Relaxed point defects in ZrO2 (Pca21)

Each is one defect in a periodic cell, named by the atoms that it adds and removes. Nearby atoms may have rearranged, and its site needn't be the most stable one. Unless it was free, the lattice is the bulk crystal's, which may come from another functional.

Tc in place of one Zr atom (O64TcZr31, charge -1, atomic moments summing to 1.9 μB), loosely relaxed in r2SCAN:
96
Lattice="10.5737 0 0 5.2868 -10.1458 0 5.2868 0 -10.1966" pbc="T T T"
Zr 18.714 -6.312 -10.189
Tc 11.023 -8.889 -9.969
O 19.98 -9.933 -8.984
O 14.634 -9.963 -8.948
O 11.995 -5.266 -8.906
O 17.292 -5.278 -8.923
O 9.357 -4.86 -8.906
O 14.64 -4.873 -8.914
O 6.706 -0.258 -8.87
O 12.004 -0.18 -8.928
O 16.565 -7.963 -8.368
O 13.922 -7.262 -8.4
O 5.988 -2.903 -8.367
O 11.293 -2.877 -8.385
O 8.638 -2.189 -8.384
O 8.621 -7.223 -8.327
O 13.92 -2.173 -8.349
O 11.222 -7.959 -8.207
Zr 13.044 -8.954 -7.665
Zr 18.372 -8.963 -7.686
Zr 15.702 -6.258 -7.658
Zr 7.754 -3.887 -7.658
Zr 5.111 -1.174 -7.679
Zr 10.411 -1.179 -7.674
Zr 10.391 -6.201 -7.612
Zr 13.055 -3.881 -7.637
O 9.156 -9.956 -6.395
O 14.441 -9.961 -6.409
O 6.492 -5.266 -6.365
O 9.13 -4.879 -6.356
O 14.429 -4.89 -6.359
O 6.505 -0.189 -6.366
O 11.805 -0.198 -6.387
O 11.784 -5.239 -6.349
O 9.871 -2.19 -5.858
O 7.239 -7.969 -5.837
O 12.53 -7.96 -5.794
O 15.154 -7.272 -5.843
O 9.871 -7.242 -5.78
O 7.219 -2.887 -5.826
O 12.509 -2.879 -5.816
O 4.576 -2.192 -5.815
Zr 10.743 -8.956 -5.111
Zr 16.029 -8.974 -5.137
Zr 8.081 -6.269 -5.089
Zr 13.397 -6.263 -5.076
Zr 5.445 -3.893 -5.087
Zr 10.731 -3.862 -5.07
Zr 8.096 -1.181 -5.122
Zr 13.385 -1.181 -5.111
O 14.65 -9.954 -3.871
O 9.349 -9.955 -3.839
O 6.729 -5.253 -3.811
O 12.014 -5.259 -3.815
O 9.368 -4.901 -3.818
O 14.665 -4.906 -3.795
O 6.711 -0.203 -3.823
O 11.993 -0.203 -3.82
O 11.267 -7.961 -3.278
O 5.998 -7.949 -3.336
O 8.627 -7.261 -3.255
O 5.997 -2.876 -3.275
O 11.281 -2.888 -3.255
O 3.346 -2.198 -3.282
O 8.664 -2.223 -3.341
O 13.929 -7.267 -3.249
Zr 7.732 -8.96 -2.558
Zr 13.052 -8.984 -2.554
Zr 10.421 -6.26 -2.557
Zr 7.774 -3.876 -2.563
Zr 5.112 -1.178 -2.565
Zr 5.144 -6.321 -2.483
Zr 13.064 -3.902 -2.544
Zr 10.392 -1.152 -2.522
O 14.264 -10.142 -1.411
O 9.105 -9.959 -1.287
O 11.803 -5.271 -1.276
O 6.513 -5.226 -1.268
O 3.867 -4.918 -1.252
O 9.158 -4.874 -1.277
O 6.416 -0.17 -1.268
O 1.171 -0.131 -1.246
O 7.24 -7.883 -0.774
O 12.517 -7.976 -0.715
O 4.645 -7.307 -0.664
O 9.879 -7.244 -0.726
O 1.938 -2.883 -0.73
O 7.213 -2.865 -0.744
O 4.557 -2.2 -0.738
O 9.87 -2.222 -0.718
Zr 10.717 -8.949 -0.011
Zr 8.102 -6.218 -0.014
Zr 5.448 -3.879 -0.01
Zr 10.75 -3.901 -0.012
Zr 2.788 -1.176 -0.022
Zr 8.092 -1.171 -0.014

Tc in place of one Zr atom (O64TcZr31, charge -3), loosely relaxed in r2SCAN:
96
Lattice="10.5737 0 0 5.2868 -10.1458 0 5.2868 0 -10.1966" pbc="T T T"
Zr 13.31 -6.349 -10.146
Tc 11.283 -8.809 -9.874
O 14.654 -9.973 -8.977
O 19.981 -9.941 -8.969
O 12.011 -0.189 -8.953
O 11.974 -5.27 -8.875
O 17.294 -5.284 -8.925
O 9.348 -4.854 -8.924
O 14.635 -4.877 -8.907
O 6.707 -0.355 -8.843
O 16.563 -7.979 -8.358
O 5.976 -2.929 -8.351
O 11.301 -2.884 -8.377
O 8.651 -2.204 -8.384
O 13.926 -2.19 -8.354
O 8.613 -7.207 -8.319
O 13.917 -7.217 -8.301
O 11.138 -8.044 -7.883
Zr 18.401 -8.975 -7.72
Zr 12.98 -8.947 -7.685
Zr 15.715 -6.254 -7.662
Zr 7.76 -3.88 -7.671
Zr 5.111 -1.159 -7.688
Zr 10.403 -1.184 -7.696
Zr 10.392 -6.224 -7.61
Zr 13.067 -3.905 -7.647
O 9.17 -9.955 -6.399
O 14.464 -9.98 -6.435
O 6.505 -5.273 -6.356
O 9.147 -4.876 -6.362
O 14.45 -4.878 -6.352
O 11.834 -0.215 -6.433
O 11.811 -5.264 -6.333
O 6.522 -0.219 -6.345
O 7.265 -7.985 -5.853
O 9.887 -2.199 -5.855
O 15.177 -7.257 -5.832
O 7.235 -2.896 -5.82
O 12.521 -2.897 -5.818
O 4.586 -2.202 -5.813
O 12.584 -7.995 -5.664
O 9.882 -7.2 -5.711
Zr 16.031 -8.984 -5.195
Zr 10.766 -8.935 -5.134
Zr 8.085 -6.271 -5.09
Zr 13.422 -6.256 -5.056
Zr 5.461 -3.901 -5.073
Zr 10.742 -3.881 -5.074
Zr 8.109 -1.181 -5.13
Zr 13.4 -1.193 -5.141
O 9.359 -9.969 -3.878
O 14.652 -9.946 -3.891
O 11.973 -0.226 -3.891
O 12.021 -5.261 -3.799
O 6.76 -5.241 -3.794
O 9.38 -4.894 -3.809
O 14.686 -4.915 -3.79
O 6.715 -0.205 -3.826
O 5.992 -7.951 -3.418
O 8.645 -7.267 -3.289
O 5.992 -2.874 -3.267
O 11.275 -2.887 -3.265
O 3.341 -2.191 -3.293
O 8.649 -2.221 -3.337
O 11.25 -7.98 -3.227
O 13.931 -7.252 -3.205
Zr 7.729 -8.982 -2.646
Zr 13.056 -8.984 -2.568
Zr 5.118 -1.169 -2.575
Zr 10.395 -6.267 -2.531
Zr 7.789 -3.881 -2.526
Zr 13.055 -3.882 -2.524
Zr 10.403 -1.138 -2.53
Zr 5.174 -6.355 -2.449
O 14.283 -10.13 -1.426
O 9.136 -9.908 -1.332
O 11.796 -5.272 -1.27
O 3.856 -4.881 -1.262
O 9.13 -4.907 -1.264
O 1.21 -0.157 -1.326
O 6.438 -0.177 -1.282
O 6.486 -5.193 -1.243
O 7.254 -7.827 -1.028
O 4.551 -2.173 -0.753
O 12.537 -7.985 -0.705
O 4.664 -7.236 -0.655
O 9.884 -7.241 -0.667
O 1.922 -2.869 -0.732
O 7.213 -2.845 -0.727
O 9.866 -2.237 -0.734
Zr 10.731 -8.958 -0.026
Zr 13.459 -6.309 -0.005
Zr 5.429 -3.853 -0.01
Zr 10.742 -3.914 -0.006
Zr 8.125 -1.152 -0.022
Zr 2.754 -1.077 -0.043

Tc in place of one Zr atom (O64TcZr31, charge -2, atomic moments summing to 1 μB), loosely relaxed in r2SCAN:
96
Lattice="10.5737 0 0 5.2868 -10.1458 0 5.2868 0 -10.1966" pbc="T T T"
Zr 13.344 -6.277 -10.193
Zr 18.726 -6.306 -10.195
Tc 11.111 -8.816 -9.924
O 14.639 -9.966 -8.969
O 19.961 -9.922 -8.972
O 11.983 -5.275 -8.889
O 17.293 -5.279 -8.922
O 9.353 -4.857 -8.912
O 14.64 -4.87 -8.908
O 6.701 -0.276 -8.874
O 12 -0.188 -8.942
O 16.564 -7.972 -8.365
O 13.912 -7.241 -8.368
O 5.99 -2.906 -8.363
O 11.297 -2.884 -8.378
O 8.642 -2.193 -8.387
O 8.616 -7.213 -8.322
O 13.925 -2.176 -8.35
O 11.178 -8.021 -7.992
Zr 13.015 -8.951 -7.674
Zr 18.386 -8.973 -7.703
Zr 15.704 -6.258 -7.661
Zr 7.759 -3.884 -7.661
Zr 5.114 -1.153 -7.697
Zr 10.409 -1.179 -7.685
Zr 10.39 -6.218 -7.602
Zr 13.064 -3.892 -7.641
O 9.171 -9.954 -6.396
O 14.46 -9.971 -6.424
O 6.499 -5.271 -6.362
O 9.142 -4.878 -6.354
O 14.441 -4.886 -6.356
O 6.523 -0.219 -6.358
O 11.825 -0.209 -6.41
O 11.801 -5.254 -6.339
O 9.884 -2.197 -5.859
O 7.256 -7.977 -5.842
O 15.166 -7.269 -5.843
O 7.235 -2.897 -5.818
O 12.521 -2.892 -5.813
O 4.588 -2.196 -5.818
O 12.567 -7.99 -5.715
O 9.88 -7.218 -5.733
Zr 16.036 -8.982 -5.165
Zr 10.762 -8.949 -5.127
Zr 8.086 -6.272 -5.083
Zr 13.411 -6.261 -5.069
Zr 5.454 -3.895 -5.084
Zr 10.741 -3.872 -5.069
Zr 8.114 -1.182 -5.126
Zr 13.401 -1.19 -5.128
O 9.363 -9.965 -3.86
O 14.658 -9.95 -3.879
O 11.988 -0.216 -3.854
O 12.021 -5.262 -3.806
O 6.746 -5.248 -3.801
O 9.377 -4.895 -3.81
O 14.678 -4.912 -3.795
O 6.718 -0.208 -3.826
O 5.998 -7.949 -3.375
O 8.639 -7.262 -3.268
O 6.002 -2.876 -3.272
O 11.283 -2.886 -3.254
O 3.352 -2.198 -3.288
O 8.667 -2.22 -3.333
O 11.261 -7.977 -3.248
O 13.931 -7.258 -3.226
Zr 7.739 -8.979 -2.602
Zr 13.06 -8.985 -2.564
Zr 5.122 -1.175 -2.572
Zr 5.159 -6.335 -2.472
Zr 10.411 -6.268 -2.547
Zr 7.788 -3.876 -2.547
Zr 13.064 -3.895 -2.54
Zr 10.413 -1.138 -2.514
O 14.282 -10.133 -1.418
O 9.134 -9.949 -1.309
O 11.8 -5.27 -1.272
O 6.501 -5.214 -1.255
O 3.862 -4.9 -1.257
O 9.141 -4.893 -1.267
O 6.437 -0.177 -1.277
O 1.229 -0.149 -1.276
O 7.278 -7.869 -0.909
O 12.533 -7.981 -0.709
O 4.657 -7.268 -0.658
O 9.89 -7.242 -0.698
O 1.94 -2.887 -0.726
O 7.219 -2.859 -0.732
O 4.56 -2.194 -0.744
O 9.875 -2.227 -0.722
Zr 10.727 -8.956 -0.022
Zr 5.442 -3.872 -0.007
Zr 10.744 -3.909 -0.004
Zr 2.78 -1.151 -0.041
Zr 8.113 -1.157 -0.017

Tc in place of one Zr atom (O128TcZr63, charge +3), relaxed in r2SCAN:
192
Lattice="0 10.1458 10.1966 0 10.1458 -10.1966 -10.5737 10.1458 0" pbc="T T T"
O -0.994 10.379 -9.041
O -3.871 15.032 -8.891
O -6.506 15.392 -8.9
O -9.112 20.128 -8.94
O -1.923 13.018 -8.368
O -7.202 18.084 -8.356
Zr -0.108 8.915 -7.622
Zr -2.837 11.382 -7.58
Zr -5.464 14.03 -7.619
Zr -8.085 16.366 -7.642
O -1.42 10.315 -6.435
O -6.712 15.399 -6.35
O -9.334 20.101 -6.379
O -4.067 15.027 -6.349
O -0.734 12.987 -5.865
O -8.685 22.511 -5.922
O -0.697 7.955 -5.831
O -3.382 12.337 -5.807
O -6.009 13.016 -5.807
O -8.645 17.41 -5.837
O -3.349 17.404 -5.81
O -5.985 18.092 -5.804
Zr -2.488 8.962 -5.107
Zr -5.149 11.312 -5.072
Zr -7.767 14.023 -5.102
Zr -2.482 14.033 -5.084
Zr -10.403 16.407 -5.109
Zr -5.124 16.392 -5.077
Zr -7.755 19.087 -5.086
Zr -10.407 21.46 -5.103
O -1.212 5.274 -3.821
O -3.868 9.941 -3.808
O -6.517 10.331 -3.787
O -1.221 10.317 -3.843
O -9.157 15.02 -3.818
O -3.862 15.01 -3.8
O -6.507 15.379 -3.803
O -1.221 15.387 -3.816
O -9.145 20.089 -3.821
O -3.857 20.093 -3.807
O -6.496 20.457 -3.805
O -9.145 25.16 -3.816
O -1.933 7.932 -3.288
O -4.588 12.319 -3.255
O -7.237 13.015 -3.255
O -1.929 13.004 -3.281
O -9.853 17.386 -3.264
O -4.569 17.39 -3.257
O -7.212 18.075 -3.266
O -1.935 18.093 -3.257
O -9.849 22.473 -3.304
O -7.21 23.141 -3.287
Zr -0.127 3.929 -2.641
Zr -0.166 8.943 -2.557
Zr -2.793 6.242 -2.522
Zr -5.449 8.938 -2.544
Zr -8.063 11.341 -2.54
Zr -2.808 11.314 -2.542
Zr -5.444 14.022 -2.535
Zr -0.158 14.007 -2.546
Zr -8.077 16.396 -2.538
Zr -2.807 16.373 -2.543
Zr -5.438 19.095 -2.539
Zr -8.085 21.45 -2.54
O -1.409 5.065 -1.254
O -4.086 9.94 -1.253
O -1.428 10.296 -1.271
O -4.075 15.017 -1.251
O -6.709 15.383 -1.252
O -1.427 15.386 -1.261
O -9.356 20.068 -1.254
O -4.047 20.097 -1.257
O -6.703 20.46 -1.251
O -9.354 25.173 -1.266
O -6.779 10.271 -1.247
O -9.359 14.921 -1.243
O -0.726 7.877 -0.756
O -8.67 27.606 -0.772
O -3.329 7.219 -0.698
O -5.976 7.93 -0.709
O -3.368 12.33 -0.72
O -6.07 12.962 -0.745
O -0.711 13.002 -0.723
O -8.63 17.351 -0.701
O -3.349 17.4 -0.722
O -5.993 18.083 -0.72
O -0.721 18.086 -0.734
O -8.639 22.466 -0.729
O -3.291 22.488 -0.721
O -5.978 23.151 -0.715
O -0.603 2.549 -0.602
O -8.686 12.203 -0.578
Zr -5.131 6.238 0.009
Zr -2.475 8.941 0.009
Tc -10.365 11.287 0.023
Zr -5.116 11.311 0.015
Zr -7.746 14.039 0.033
Zr -2.479 14.019 0.014
Zr -10.402 16.373 0.012
Zr -5.126 16.392 0.011
Zr -7.758 19.082 0.014
Zr -2.487 19.071 -0.008
Zr -10.404 21.456 0.01
Zr -5.109 21.458 0.015
Zr -7.766 24.151 0.006
Zr -10.412 26.519 -0.011
Zr -2.573 3.906 0.071
Zr -7.712 8.889 0.057
O -1.224 5.24 1.289
O -3.836 9.949 1.294
O -6.462 10.306 1.308
O -1.199 10.309 1.285
O -9.161 14.982 1.308
O -3.853 15.035 1.298
O -6.51 15.371 1.282
O -1.211 15.415 1.288
O -9.123 20.089 1.311
O -3.765 20.149 1.299
O -6.463 20.453 1.296
O -9.148 25.165 1.277
O -9.916 12.256 1.63
O -4.569 7.253 1.835
O -1.92 7.948 1.839
O -4.573 12.334 1.822
O -7.237 13.007 1.832
O -1.925 13.024 1.839
O -9.864 17.387 1.821
O -4.55 17.425 1.811
O -7.205 18.076 1.836
O -1.906 18.159 1.827
O -9.86 22.467 1.841
O -4.57 22.509 1.817
O -7.223 23.159 1.843
O -9.832 27.554 1.8
Zr -2.794 16.414 2.55
Zr -0.179 3.906 2.571
Zr -2.804 6.278 2.575
Zr -5.408 8.946 2.576
Zr -0.146 8.953 2.569
Zr -8.029 11.296 2.559
Zr -2.79 11.323 2.554
Zr -5.433 14.024 2.571
Zr -0.157 14.021 2.553
Zr -8.094 16.394 2.565
Zr -5.436 19.092 2.576
Zr -8.087 21.464 2.575
O -1.412 5.234 3.823
O -4.055 9.959 3.845
O -6.702 10.322 3.845
O -1.415 10.335 3.842
O -9.368 15.027 3.84
O -4.062 15.036 3.84
O -6.713 15.391 3.838
O -1.423 15.401 3.833
O -4.083 20.114 3.849
O -9.346 25.17 3.83
O -9.36 20.092 3.886
O -6.721 20.459 3.854
O -0.716 7.943 4.386
O -3.348 12.337 4.384
O -6.003 13.005 4.372
O -0.694 13.031 4.411
O -8.642 17.402 4.375
O -3.354 17.416 4.365
O -5.997 18.092 4.392
O -8.641 22.463 4.407
Zr -2.48 8.967 5.097
Zr -5.117 11.323 5.117
Zr -7.77 14.02 5.096
Zr -2.483 14.032 5.101
Zr -10.41 16.394 5.105
Zr -5.12 16.396 5.117
Zr -7.774 19.089 5.125
Zr -10.413 21.475 5.13
O -1.221 10.316 6.398
O -3.844 15.019 6.401
O -6.5 15.384 6.385
O -9.14 20.075 6.489
O -4.552 12.331 6.935
O -9.863 17.392 6.916
O -4.559 17.386 6.949
O -7.2 18.069 6.922
O -1.885 13.017 6.957
O -9.844 22.477 6.975
Zr -0.207 8.904 7.639
Zr -2.802 11.33 7.641
Zr -8.087 16.378 7.638
Zr -5.452 14.021 7.652
O -6.724 15.39 8.94
O -1.399 10.354 8.965
O -4.086 15.016 8.954
O -9.535 20.213 9.068

Tc in place of one Zr atom (O128TcZr63, charge +1, atomic moments summing to 1.9 μB), loosely relaxed in r2SCAN:
192
Lattice="0 10.1458 10.1966 0 10.1458 -10.1966 -10.5737 10.1458 0" pbc="T T T"
O -1.164 10.402 -8.977
O -3.855 15.029 -8.915
O -6.505 15.407 -8.911
O -9.175 20.13 -8.946
O -7.232 18.116 -8.366
O -1.945 13.054 -8.327
Zr -0.16 8.966 -7.664
Zr -2.812 11.345 -7.641
Zr -5.453 14.036 -7.641
Zr -8.094 16.398 -7.644
O -1.427 10.325 -6.395
O -4.069 15.033 -6.364
O -6.717 15.404 -6.362
O -9.351 20.106 -6.388
O -8.674 22.509 -5.902
O -0.705 7.957 -5.834
O -3.359 12.334 -5.818
O -6.001 13.026 -5.818
O -0.711 13.011 -5.847
O -8.639 17.406 -5.82
O -3.347 17.408 -5.819
O -5.991 18.098 -5.822
Zr -2.482 8.959 -5.105
Zr -5.131 11.326 -5.092
Zr -7.771 14.032 -5.098
Zr -2.483 14.032 -5.101
Zr -10.417 16.409 -5.098
Zr -5.123 16.399 -5.096
Zr -7.762 19.098 -5.1
Zr -10.413 21.468 -5.107
O -1.2 5.25 -3.802
O -3.86 9.952 -3.816
O -6.504 10.332 -3.81
O -1.216 10.326 -3.83
O -9.151 15.024 -3.807
O -3.857 15.027 -3.813
O -6.502 15.4 -3.814
O -1.217 15.402 -3.818
O -9.143 20.106 -3.829
O -3.855 20.108 -3.816
O -6.498 20.47 -3.819
O -9.145 25.173 -3.82
O -1.93 7.938 -3.284
O -4.582 12.334 -3.267
O -7.23 13.027 -3.265
O -1.929 13.018 -3.282
O -9.856 17.407 -3.271
O -4.571 17.408 -3.273
O -7.215 18.094 -3.274
O -1.931 18.11 -3.257
O -9.854 22.485 -3.299
O -7.216 23.159 -3.293
Zr -0.136 3.877 -2.558
Zr -5.449 8.953 -2.551
Zr -0.166 8.954 -2.557
Zr -2.809 11.327 -2.553
Zr -0.161 14.029 -2.554
Zr -5.441 19.105 -2.551
Zr -8.087 21.47 -2.552
Zr -2.793 6.241 -2.535
Zr -8.094 11.343 -2.543
Zr -5.449 14.034 -2.549
Zr -8.085 16.403 -2.547
Zr -2.806 16.401 -2.543
O -4.079 9.955 -1.264
O -6.745 10.309 -1.264
O -1.431 10.319 -1.273
O -9.36 15.011 -1.255
O -4.077 15.03 -1.263
O -6.716 15.397 -1.262
O -1.428 15.4 -1.265
O -9.359 20.096 -1.27
O -4.049 20.102 -1.271
O -6.707 20.474 -1.267
O -9.359 25.183 -1.268
O -1.419 5.155 -1.249
O -8.658 27.589 -0.756
O -3.342 7.245 -0.717
O -5.992 7.948 -0.713
O -0.721 7.922 -0.744
O -8.699 12.314 -0.706
O -3.365 12.34 -0.727
O -6.04 12.998 -0.736
O -0.715 13.019 -0.73
O -8.636 17.398 -0.716
O -3.35 17.414 -0.719
O -5.996 18.099 -0.727
O -0.716 18.101 -0.725
O -8.645 22.483 -0.735
O -3.348 22.479 -0.72
O -5.999 23.166 -0.725
O -0.675 2.726 -0.638
Zr -2.499 3.859 0.036
Zr -5.124 6.245 -0.002
Zr -7.755 8.94 0.012
Zr -2.483 8.954 -0.001
Tc -10.359 11.323 0.035
Zr -5.124 11.326 -0.001
Zr -7.775 14.036 0.008
Zr -2.485 14.034 0.002
Zr -10.408 16.398 0.007
Zr -5.123 16.406 0.002
Zr -7.764 19.103 0.004
Zr -2.471 19.121 -0.012
Zr -10.412 21.472 -0.001
Zr -5.121 21.469 -0.001
Zr -7.769 24.176 -0.001
Zr -10.415 26.546 -0.005
O -1.207 5.257 1.292
O -3.857 9.957 1.283
O -6.502 10.329 1.286
O -1.215 10.325 1.278
O -9.148 15.024 1.293
O -3.857 15.037 1.287
O -6.506 15.391 1.279
O -1.216 15.417 1.286
O -9.143 20.104 1.289
O -3.838 20.116 1.284
O -6.493 20.475 1.284
O -9.148 25.182 1.28
O -9.883 12.313 1.665
O -4.579 7.26 1.829
O -1.93 7.953 1.826
O -4.581 12.339 1.819
O -7.236 13.022 1.826
O -1.932 13.029 1.824
O -9.862 17.409 1.824
O -4.574 17.41 1.828
O -7.214 18.096 1.826
O -1.934 18.145 1.825
O -9.863 22.484 1.824
O -4.576 22.493 1.819
O -7.222 23.172 1.827
O -9.857 27.568 1.814
Zr -0.166 3.897 2.549
Zr -8.067 11.316 2.543
Zr -2.804 11.332 2.549
Zr -2.803 16.414 2.549
Zr -2.804 6.261 2.554
Zr -5.434 8.957 2.556
Zr -0.16 8.961 2.556
Zr -5.443 14.036 2.555
Zr -0.162 14.035 2.551
Zr -8.09 16.406 2.555
Zr -5.442 19.107 2.555
Zr -8.089 21.474 2.555
O -1.417 5.249 3.825
O -4.069 9.962 3.833
O -6.717 10.333 3.827
O -1.428 10.334 3.83
O -9.365 15.037 3.83
O -4.069 15.036 3.832
O -6.715 15.402 3.832
O -1.43 15.405 3.838
O -4.072 20.11 3.833
O -6.714 20.474 3.834
O -9.358 25.18 3.833
O -9.358 20.102 3.852
O -0.712 7.952 4.377
O -3.351 12.342 4.376
O -6.004 13.02 4.37
O -0.709 13.025 4.378
O -8.637 17.41 4.377
O -3.354 17.414 4.368
O -5.994 18.099 4.382
O -8.639 22.479 4.377
Zr -2.48 8.965 5.098
Zr -5.12 11.333 5.103
Zr -7.771 14.033 5.087
Zr -2.478 14.036 5.104
Zr -10.411 16.406 5.102
Zr -5.119 16.403 5.106
Zr -7.764 19.104 5.107
Zr -10.414 21.478 5.101
O -1.214 10.328 6.382
O -3.848 15.03 6.387
O -6.5 15.396 6.379
O -9.14 20.088 6.431
O -4.563 12.339 6.924
O -1.913 13.024 6.946
O -9.866 17.409 6.924
O -4.566 17.399 6.937
O -7.209 18.088 6.921
O -9.855 22.484 6.911
Zr -5.446 14.031 7.649
Zr -8.093 16.397 7.635
Zr -0.175 8.959 7.655
Zr -2.793 11.333 7.65
O -1.381 10.366 8.942
O -4.075 15.023 8.935
O -6.721 15.403 8.929
O -9.431 20.191 9.005

Tc in place of one Zr atom (O128TcZr63, atomic moments summing to 2.8 μB), loosely relaxed in r2SCAN:
192
Lattice="0 10.1458 10.1966 0 10.1458 -10.1966 -10.5737 10.1458 0" pbc="T T T"
O -1.154 10.383 -9.005
O -3.859 15.024 -8.925
O -6.505 15.409 -8.916
O -9.13 20.163 -8.923
O -7.235 18.118 -8.37
O -1.943 13.06 -8.331
Zr -0.167 8.981 -7.679
Zr -2.797 11.339 -7.667
Zr -5.452 14.035 -7.648
Zr -8.095 16.405 -7.644
O -1.421 10.338 -6.402
O -4.076 15.032 -6.371
O -6.723 15.4 -6.365
O -9.349 20.105 -6.381
O -0.706 7.96 -5.834
O -3.351 12.329 -5.824
O -5.997 13.028 -5.813
O -0.707 13.037 -5.808
O -8.644 17.401 -5.817
O -3.367 17.414 -5.84
O -6.004 18.094 -5.831
O -8.638 22.487 -5.819
Zr -2.477 8.963 -5.115
Zr -5.126 11.325 -5.103
Zr -7.778 14.029 -5.091
Zr -2.489 14.025 -5.096
Zr -10.425 16.404 -5.093
Zr -5.129 16.401 -5.1
Zr -7.776 19.097 -5.099
Zr -10.412 21.475 -5.109
O -1.209 5.244 -3.8
O -3.864 9.95 -3.824
O -6.51 10.335 -3.814
O -1.223 10.329 -3.839
O -9.154 15.024 -3.81
O -3.864 15.028 -3.82
O -6.508 15.396 -3.818
O -1.216 15.387 -3.816
O -9.156 20.1 -3.826
O -3.864 20.092 -3.82
O -6.511 20.475 -3.818
O -9.147 25.177 -3.809
O -1.936 7.941 -3.29
O -4.585 12.332 -3.274
O -1.944 13.02 -3.269
O -9.867 17.405 -3.271
O -4.588 17.404 -3.276
O -7.232 18.093 -3.279
O -1.927 18.065 -3.328
O -9.875 22.474 -3.276
O -7.231 23.174 -3.275
O -7.238 13.025 -3.249
Zr -5.45 8.953 -2.555
Zr -0.172 8.957 -2.563
Zr -2.813 11.324 -2.557
Zr -5.455 14.028 -2.552
Zr -8.097 16.397 -2.557
Zr -2.804 16.401 -2.56
Zr -5.461 19.104 -2.551
Zr -8.101 21.473 -2.556
Zr -0.155 3.847 -2.53
Zr -2.795 6.239 -2.542
Zr -8.116 11.313 -2.543
Zr -0.167 14.026 -2.55
O -1.568 20.332 -1.377
O -1.419 5.191 -1.251
O -4.082 9.957 -1.271
O -6.729 10.323 -1.266
O -1.437 10.32 -1.282
O -9.349 15.014 -1.257
O -4.077 15.023 -1.267
O -6.709 15.413 -1.269
O -1.437 15.394 -1.268
O -9.375 20.098 -1.272
O -4.144 20.116 -1.264
O -6.749 20.474 -1.266
O -9.363 25.178 -1.265
O -0.666 2.772 -0.673
O -3.35 7.253 -0.727
O -0.723 7.93 -0.742
O -5.998 7.953 -0.721
O -8.637 12.323 -0.659
O -3.359 12.334 -0.726
O -6.014 13.023 -0.721
O -0.717 13.023 -0.723
O -8.646 17.399 -0.726
O -3.366 17.414 -0.748
O -6.012 18.095 -0.724
O -0.722 18.066 -0.729
O -8.648 22.486 -0.729
O -3.357 22.469 -0.718
O -6.005 23.175 -0.73
O -8.643 27.569 -0.736
Zr -2.467 3.841 0.017
Zr -5.123 6.243 -0.013
Zr -7.768 8.956 -0.006
Zr -2.488 8.957 -0.008
Zr -5.126 11.331 -0.001
Zr -2.49 14.033 -0.003
Zr -7.753 14.067 0.011
Zr -10.411 16.398 -0.002
Zr -5.12 16.407 -0.013
Zr -7.778 19.1 -0.004
Zr -2.492 19.117 -0.022
Zr -10.416 21.475 -0.009
Zr -5.144 21.478 -0.002
Zr -7.775 24.183 -0.004
Zr -10.417 26.549 -0.006
Tc -10.218 11.412 0.176
O -1.217 5.275 1.291
O -3.859 9.96 1.276
O -6.492 10.338 1.289
O -1.22 10.331 1.264
O -9.149 15.032 1.296
O -3.856 15.043 1.283
O -6.504 15.409 1.28
O -1.217 15.418 1.286
O -9.148 20.109 1.277
O -3.846 20.117 1.278
O -6.502 20.471 1.281
O -9.146 25.182 1.288
O -4.584 7.261 1.814
O -1.939 7.957 1.817
O -4.58 12.346 1.82
O -7.227 13.042 1.838
O -1.936 13.032 1.825
O -9.862 17.415 1.816
O -4.568 17.419 1.813
O -7.22 18.102 1.832
O -1.93 18.135 1.838
O -9.866 22.484 1.822
O -4.578 22.487 1.827
O -7.219 23.169 1.817
O -9.853 27.581 1.809
O -9.883 12.354 1.873
Zr -2.816 6.259 2.539
Zr -5.44 8.956 2.546
Zr -0.167 8.965 2.537
Zr -2.807 11.332 2.542
Zr -5.44 19.11 2.547
Zr -8.092 21.477 2.545
Zr -0.181 3.94 2.576
Zr -8.042 11.342 2.584
Zr -5.439 14.043 2.554
Zr -0.162 14.035 2.55
Zr -8.096 16.415 2.56
Zr -2.799 16.416 2.551
O -1.438 5.266 3.837
O -4.073 9.965 3.825
O -6.707 10.328 3.838
O -1.426 10.334 3.808
O -9.366 15.049 3.848
O -4.07 15.038 3.831
O -6.714 15.409 3.831
O -1.431 15.406 3.839
O -9.355 20.102 3.825
O -4.064 20.106 3.823
O -6.709 20.481 3.827
O -9.366 25.181 3.835
O -0.71 7.954 4.351
O -3.353 12.339 4.374
O -6.004 13.021 4.366
O -0.709 13.024 4.373
O -8.639 17.415 4.383
O -3.355 17.414 4.369
O -5.992 18.103 4.375
O -8.637 22.481 4.366
Zr -2.478 8.96 5.085
Zr -5.122 11.331 5.103
Zr -7.769 14.045 5.104
Zr -2.477 14.03 5.107
Zr -10.423 16.426 5.125
Zr -5.12 16.406 5.102
Zr -7.766 19.114 5.097
Zr -10.414 21.467 5.087
O -1.216 10.331 6.344
O -3.854 15.033 6.379
O -6.503 15.403 6.376
O -9.146 20.095 6.385
O -4.592 12.339 6.914
O -1.931 13.019 6.936
O -9.869 17.41 6.934
O -4.574 17.399 6.932
O -7.216 18.096 6.918
O -9.855 22.477 6.907
Zr -2.809 11.311 7.649
Zr -5.448 14.032 7.644
Zr -8.1 16.407 7.645
Zr -0.189 8.988 7.669
O -4.071 15.021 8.923
O -6.718 15.406 8.928
O -9.415 20.151 8.945
